Relaxed crystal structures

La4Ni2InB6 (Cmmm), relaxed in r2SCAN:
{"group": "Cmmm", "cell": {"a": 3.127, "b": 14.315, "c": 10.114}, "sites": [["La", "8n", 0, 0.3725, 0.3065], ["Ni", "4i", 0, 0.3351, 0], ["In", "2a", 0, 0, 0], ["B", "4j", 0, 0.2335, 0.5], ["B", "8n", 0, 0.2253, 0.1315]]}

Pr4Ni2InB6 (R-3m), relaxed in r2SCAN:
{"group": "R-3m", "cell": {"a": 5.43, "c": 23.903}, "sites": [["Pr", "6c", 0, 0, 0.255], ["Pr", "6c", 0, 0, 0.4105], ["Ni", "6c", 0, 0, 0.1209], ["In", "3a", 0, 0, 0], ["B", "18g", 0.3306, 0, 0.5]]}

Y4Ni2InB6 (R-3m), relaxed in r2SCAN:
{"group": "R-3m", "cell": {"a": 5.374, "c": 22.445}, "sites": [["Y", "6c", 0, 0, 0.254], ["Y", "6c", 0, 0, 0.4114], ["Ni", "6c", 0, 0, 0.1178], ["In", "3a", 0, 0, 0], ["B", "18g", 0.3305, 0, 0.5]]}

La4Ni2InB6 (R-3m), relaxed in PBEsol:
{"group": "R-3m", "cell": {"a": 5.364, "c": 24.042}, "sites": [["La", "6c", 0, 0, 0.2552], ["La", "6c", 0, 0, 0.4106], ["Ni", "6c", 0, 0, 0.1206], ["In", "3a", 0, 0, 0], ["B", "18g", 0.3303, 0, 0.5]]}

Ta2Os5SiB2 (P4/mbm), relaxed in r2SCAN:
{"group": "P4/mbm", "cell": {"a": 9.285, "c": 2.957}, "sites": [["Ta", "4g", 0.177, 0.677, 0], ["Os", "2c", 0, 0.5, 0.5], ["Os", "8j", 0.0672, 0.2106, 0.5], ["Si", "2a", 0, 0, 0], ["B", "4g", 0.3751, 0.8751, 0]]}

Ta2Ru5SiB2 (P4/mbm), relaxed in r2SCAN:
{"group": "P4/mbm", "cell": {"a": 9.191, "c": 2.951}, "sites": [["Ta", "4g", 0.1767, 0.6767, 0], ["Ru", "2c", 0, 0.5, 0.5], ["Ru", "8j", 0.068, 0.2111, 0.5], ["Si", "2a", 0, 0, 0], ["B", "4g", 0.3751, 0.8751, 0]]}
